Relaxed structures from a DFT study of these cases:
- the Mg-Cl pair (Mg on Cu's site and Cl on Cu's site) in Cu (Fm-3m); 108-site supercell
- Mg on Cu's site in Cu (Fm-3m); 108-site supercell
- Cl on Cu's site in Cu (Fm-3m); 108-site supercell

They can include metastable forms, forms that only their symmetry keeps from distorting, and reference structures, such as a clean host or a free molecule. Many lattices were held, and may come from another functional. Learned potentials proposed many of the starting structures, and made any amorphous part.

A supercell with Mg in place of Cu and Cl in place of Cu (1 Cl, 106 Cu and 1 Mg atoms), relaxed in r2SCAN:
108
Lattice="0 0 10.7158 10.7158 0 0 0 10.7158 0" pbc="T T T"
Cu 3.583 0.009 0
Mg 7.136 0.011 0
Cu 0.047 0.064 0
Cu 1.809 1.806 0
Cu 5.315 1.829 0
Cu 8.969 1.839 0
Cu 0.026 3.586 0
Cu 3.562 3.583 0
Cu 7.135 3.56 0
Cu 1.81 5.335 0
Cu 5.338 5.336 0
Cu 8.929 5.337 0
Cu 0.072 7.075 0
Cu 3.556 7.12 0
Cu 7.074 7.088 0
Cu 1.801 8.933 0
Cu 5.3 8.892 0
Cl 8.875 8.915 0
Cu 1.794 0.009 1.792
Cu 5.32 0.003 1.826
Cu 0.02 1.808 1.802
Cu 3.566 1.795 1.797
Cu 7.142 1.824 1.826
Cu 1.794 3.574 1.796
Cu 5.348 3.577 1.798
Cu 8.936 3.581 1.804
Cu 0.012 5.346 1.796
Cu 3.569 5.35 1.797
Cu 7.135 5.348 1.794
Cu 1.797 7.133 1.796
Cu 5.335 7.124 1.803
Cu 3.562 8.925 1.804
Cu 8.976 0.085 1.914
Cu 8.933 7.076 1.858
Cu 0.065 8.93 1.853
Cu 7.059 8.887 1.918
Cu 0.029 0.007 3.605
Cu 3.557 0.012 3.588
Cu 7.133 0.013 3.583
Cu 1.793 1.796 3.58
Cu 5.344 1.799 3.582
Cu 8.934 1.828 3.616
Cu 0.016 3.576 3.581
Cu 3.569 3.575 3.58
Cu 7.132 3.587 3.589
Cu 8.937 5.335 3.597
Cu 1.793 5.351 3.578
Cu 5.346 5.351 3.58
Cu 0.014 7.131 3.584
Cu 3.566 7.13 3.581
Cu 7.136 7.114 3.607
Cu 1.809 8.925 3.597
Cu 5.317 8.926 3.615
Cu 8.938 8.924 3.604
Cu 1.796 0.01 5.358
Cu 5.345 0.016 5.358
Cu 8.929 0.013 5.358
Cu 0.015 1.799 5.358
Cu 3.568 1.8 5.358
Cu 7.128 1.799 5.358
Cu 1.796 3.574 5.358
Cu 5.343 3.577 5.358
Cu 8.934 3.585 5.358
Cu 3.569 5.348 5.358
Cu 7.134 5.347 5.358
Cu 0.017 5.35 5.358
Cu 1.793 7.129 5.358
Cu 5.344 7.129 5.358
Cu 8.939 7.126 5.358
Cu 0.019 8.922 5.358
Cu 3.561 8.927 5.358
Cu 7.132 8.931 5.358
Cu 0.029 0.007 7.111
Cu 3.557 0.012 7.127
Cu 7.133 0.013 7.133
Cu 1.793 1.796 7.136
Cu 5.344 1.799 7.134
Cu 8.934 1.828 7.1
Cu 0.016 3.576 7.135
Cu 3.569 3.575 7.136
Cu 7.132 3.587 7.127
Cu 8.937 5.335 7.119
Cu 1.793 5.351 7.138
Cu 5.346 5.351 7.135
Cu 0.014 7.131 7.132
Cu 3.566 7.13 7.135
Cu 7.136 7.114 7.109
Cu 1.809 8.925 7.119
Cu 5.317 8.926 7.101
Cu 8.938 8.924 7.112
Cu 8.976 0.085 8.802
Cu 7.059 8.887 8.798
Cu 1.794 0.009 8.924
Cu 5.32 0.003 8.89
Cu 0.02 1.808 8.914
Cu 3.566 1.795 8.918
Cu 7.142 1.824 8.889
Cu 1.794 3.574 8.919
Cu 5.348 3.577 8.918
Cu 8.936 3.581 8.912
Cu 0.012 5.346 8.92
Cu 3.569 5.35 8.919
Cu 7.135 5.348 8.922
Cu 1.797 7.133 8.92
Cu 5.335 7.124 8.913
Cu 8.933 7.076 8.858
Cu 0.065 8.93 8.863
Cu 3.562 8.925 8.912

A supercell with Mg in place of Cu and Cl in place of Cu (1 Cl, 106 Cu and 1 Mg atoms), relaxed in r2SCAN:
108
Lattice="0 0 10.7158 10.7158 0 0 0 10.7158 0" pbc="T T T"
Cl 3.598 0 0
Mg 7.17 0 0
Cu 10.691 0 0
Cu 8.971 1.833 0
Cu 1.721 1.851 0
Cu 5.388 1.902 0
Cu 3.556 3.607 0
Cu 7.172 3.589 0
Cu 10.707 3.611 0
Cu 1.774 5.358 0
Cu 5.37 5.358 0
Cu 8.929 5.358 0
Cu 3.556 7.109 0
Cu 7.172 7.127 0
Cu 10.707 7.104 0
Cu 5.388 8.813 0
Cu 1.721 8.865 0
Cu 8.971 8.883 0
Cu 8.971 0 1.833
Cu 7.153 1.829 1.829
Cu 10.714 1.803 1.803
Cu 1.777 3.588 1.799
Cu 5.361 3.597 1.805
Cu 8.936 3.587 1.802
Cu 3.567 5.358 1.802
Cu 7.152 5.358 1.796
Cu 10.712 5.358 1.8
Cu 1.777 7.127 1.799
Cu 5.361 7.118 1.805
Cu 8.936 7.129 1.802
Cu 7.153 8.887 1.829
Cu 10.714 8.913 1.803
Cu 1.721 0 1.851
Cu 5.388 0 1.902
Cu 3.568 1.858 1.858
Cu 3.568 8.858 1.858
Cu 3.556 0 3.607
Cu 7.172 0 3.589
Cu 10.707 0 3.611
Cu 1.777 1.799 3.588
Cu 5.361 1.805 3.597
Cu 8.936 1.802 3.587
Cu 3.567 3.6 3.6
Cu 7.151 3.592 3.592
Cu 10.712 3.582 3.582
Cu 1.774 5.358 3.582
Cu 5.364 5.358 3.584
Cu 8.933 5.358 3.584
Cu 3.567 7.116 3.6
Cu 7.151 7.124 3.592
Cu 10.712 7.134 3.582
Cu 1.777 8.916 3.588
Cu 5.361 8.911 3.597
Cu 8.936 8.914 3.587
Cu 1.774 0 5.358
Cu 5.37 0 5.358
Cu 8.929 0 5.358
Cu 3.567 1.802 5.358
Cu 7.152 1.796 5.358
Cu 10.712 1.8 5.358
Cu 1.774 3.582 5.358
Cu 5.364 3.584 5.358
Cu 8.933 3.584 5.358
Cu 3.567 5.358 5.358
Cu 7.153 5.358 5.358
Cu 10.708 5.358 5.358
Cu 1.774 7.134 5.358
Cu 5.364 7.131 5.358
Cu 8.933 7.132 5.358
Cu 3.567 8.914 5.358
Cu 7.152 8.92 5.358
Cu 10.712 8.916 5.358
Cu 3.556 0 7.109
Cu 7.172 0 7.127
Cu 10.707 0 7.104
Cu 1.777 1.799 7.127
Cu 5.361 1.805 7.118
Cu 8.936 1.802 7.129
Cu 3.567 3.6 7.116
Cu 7.151 3.592 7.124
Cu 10.712 3.582 7.134
Cu 1.774 5.358 7.134
Cu 5.364 5.358 7.131
Cu 8.933 5.358 7.132
Cu 3.567 7.116 7.116
Cu 7.151 7.124 7.124
Cu 10.712 7.134 7.134
Cu 1.777 8.916 7.127
Cu 5.361 8.911 7.118
Cu 8.936 8.914 7.129
Cu 5.388 0 8.813
Cu 1.721 0 8.865
Cu 8.971 0 8.883
Cu 7.153 1.829 8.887
Cu 10.714 1.803 8.913
Cu 3.568 1.858 8.858
Cu 1.777 3.588 8.916
Cu 5.361 3.597 8.911
Cu 8.936 3.587 8.914
Cu 3.567 5.358 8.914
Cu 7.152 5.358 8.92
Cu 10.712 5.358 8.916
Cu 1.777 7.127 8.916
Cu 5.361 7.118 8.911
Cu 8.936 7.129 8.914
Cu 3.568 8.858 8.858
Cu 7.153 8.887 8.887
Cu 10.714 8.913 8.913

A supercell with Mg in place of Cu and Cl in place of Cu (1 Cl, 106 Cu and 1 Mg atoms), relaxed in r2SCAN:
108
Lattice="0 0 10.7158 10.7158 0 0 0 10.7158 0" pbc="T T T"
Cu 1.813 1.785 0.022
Cu 5.307 1.823 0.023
Cu 8.968 1.824 0.018
Cu 0.023 3.595 0.008
Cu 3.56 3.593 0.006
Cu 7.139 3.575 0.011
Cu 1.79 5.362 0.005
Cu 5.352 5.363 0.007
Cu 8.929 5.385 0.022
Cu 0.021 7.132 0.006
Cu 3.554 7.126 0.01
Cu 7.133 7.156 0.008
Cu 1.791 8.924 0.007
Cu 5.313 8.885 0.01
Cu 8.967 8.879 0.023
Cu 0.003 10.711 0.011
Cu 3.584 10.705 0.008
Mg 7.13 10.702 0.016
Cu 0.023 1.794 1.791
Cu 3.566 1.79 1.792
Cu 7.136 1.827 1.825
Cu 1.794 3.583 1.787
Cu 5.348 3.59 1.792
Cu 8.938 3.595 1.791
Cu 0.011 5.365 1.787
Cu 3.566 5.362 1.79
Cu 7.134 5.366 1.785
Cu 1.79 7.138 1.79
Cu 5.34 7.132 1.795
Cu 8.934 7.138 1.792
Cu 0.018 8.92 1.792
Cu 3.56 8.912 1.795
Cu 7.131 8.885 1.824
Cu 1.794 10.706 1.785
Cu 5.313 10.703 1.824
Cu 8.971 10.708 1.825
Cu 7.136 10.708 3.548
Cu 1.81 1.789 3.552
Cu 5.329 1.791 3.557
Cu 8.94 1.796 3.557
Cu 0.013 3.585 3.561
Cu 3.569 3.582 3.567
Cu 7.138 3.598 3.575
Cu 1.79 5.362 3.567
Cu 5.347 5.361 3.57
Cu 8.933 5.382 3.552
Cu 0.01 7.141 3.567
Cu 3.565 7.137 3.569
Cu 7.132 7.129 3.581
Cu 1.79 8.919 3.57
Cu 5.342 8.914 3.576
Cu 8.935 8.901 3.557
Cu 0.026 10.709 3.575
Cu 3.557 10.704 3.581
Cu 0.07 1.792 5.294
Cu 3.57 1.786 5.347
Cu 7.081 1.785 5.29
Cu 1.8 3.582 5.348
Cu 5.343 3.582 5.348
Cu 8.936 3.642 5.294
Cu 0.01 5.372 5.348
Cu 3.568 5.362 5.348
Cu 1.79 7.14 5.348
Cu 8.93 7.142 5.347
Cu 0.01 8.915 5.348
Cu 8.928 10.653 5.29
Cu 7.134 5.37 5.35
Cu 5.345 7.138 5.35
Cu 3.566 8.917 5.35
Cu 7.132 8.92 5.35
Cu 1.798 10.706 5.35
Cu 5.348 10.704 5.35
Cu 1.809 1.789 7.14
Cu 5.332 1.79 7.135
Cl 8.928 1.784 7.121
Cu 0.065 3.637 7.14
Cu 3.571 3.584 7.14
Cu 7.079 3.65 7.132
Cu 1.808 5.38 7.14
Cu 5.33 5.38 7.141
Cu 8.933 5.381 7.14
Cu 0.012 7.142 7.14
Cu 3.566 7.138 7.141
Cu 7.13 7.131 7.13
Cu 1.808 8.902 7.141
Cu 5.327 8.899 7.138
Cu 8.934 8.904 7.135
Cu 0.078 10.651 7.132
Cu 3.559 10.702 7.13
Cu 7.078 10.65 7.159
Cu 3.567 1.79 8.935
Cu 1.8 3.584 8.933
Cu 5.339 3.593 8.933
Cu 0.012 5.372 8.933
Cu 3.567 5.363 8.935
Cu 7.135 5.374 8.94
Cu 1.791 7.139 8.935
Cu 5.342 7.134 8.935
Cu 8.934 7.139 8.935
Cu 0.021 8.911 8.933
Cu 3.562 8.914 8.935
Cu 7.134 8.882 8.904
Cu 1.802 10.707 8.94
Cu 5.311 10.706 8.904
Cu 0.076 1.794 8.988
Cu 7.078 1.832 8.953
Cu 8.937 3.648 8.988
Cu 8.976 10.65 8.953
